Relaxed structures from a DFT study of Ta5P3 (Pnma)

They can include metastable forms and reference structures, such as a clean host or a free molecule. Learned potentials proposed many of the starting structures, and made any amorphous part.

A crystal (24 P and 40 Ta atoms), relaxed in rev-vdW-DF2:
64
Lattice="25.4214 0 0 0 3.406 0 0 0 11.5093" pbc="T T T"
P 5.618 0.851 0.073
Ta 17.208 2.554 0.46
P 1.978 0.851 0.594
Ta 3.878 2.554 0.692
Ta 10.172 2.554 0.776
Ta 24.503 0.851 0.947
P 14.574 2.554 0.96
Ta 12.706 0.851 1.226
Ta 7.01 2.554 1.443
Ta 19.358 0.851 1.75
Ta 21.944 2.554 1.765
P 8.75 0.851 2.172
Ta 1.157 2.554 2.225
Ta 15.878 0.851 2.435
P 5.038 2.554 2.864
P 11.475 2.554 2.878
P 17.749 2.554 2.891
P 24.186 2.554 2.877
Ta 3.167 0.851 3.319
Ta 13.868 2.554 3.53
P 21.461 0.851 3.583
Ta 6.647 0.851 4.005
Ta 9.233 2.554 3.99
Ta 19.72 2.554 4.311
Ta 25.417 0.851 4.529
Ta 11.792 0.851 4.807
P 1.863 2.554 4.795
Ta 22.883 2.554 4.978
Ta 16.589 2.554 5.063
P 14.689 0.851 5.16
Ta 4.497 2.554 5.294
P 18.329 0.851 5.681
P 7.093 2.554 5.828
Ta 20.924 0.851 6.215
P 10.733 2.554 6.349
Ta 8.833 0.851 6.447
Ta 2.539 0.851 6.531
P 23.558 0.851 6.714
Ta 13.63 2.554 6.702
Ta 0.005 2.554 6.981
Ta 5.701 0.851 7.198
Ta 16.188 0.851 7.52
Ta 18.774 2.554 7.505
P 3.96 2.554 7.926
Ta 11.554 0.851 7.98
Ta 22.254 2.554 8.19
P 1.236 0.851 8.632
P 7.673 0.851 8.619
P 13.947 0.851 8.632
P 20.383 0.851 8.645
Ta 9.543 2.554 9.074
Ta 24.264 0.851 9.284
P 16.671 2.554 9.338
Ta 3.478 0.851 9.744
Ta 6.064 2.554 9.759
Ta 18.412 0.851 10.066
Ta 12.716 2.554 10.283
P 10.847 0.851 10.55
Ta 0.919 2.554 10.562
Ta 15.249 0.851 10.733
Ta 21.543 0.851 10.817
P 23.443 2.554 10.915
Ta 8.214 0.851 11.049
P 19.803 2.554 11.436
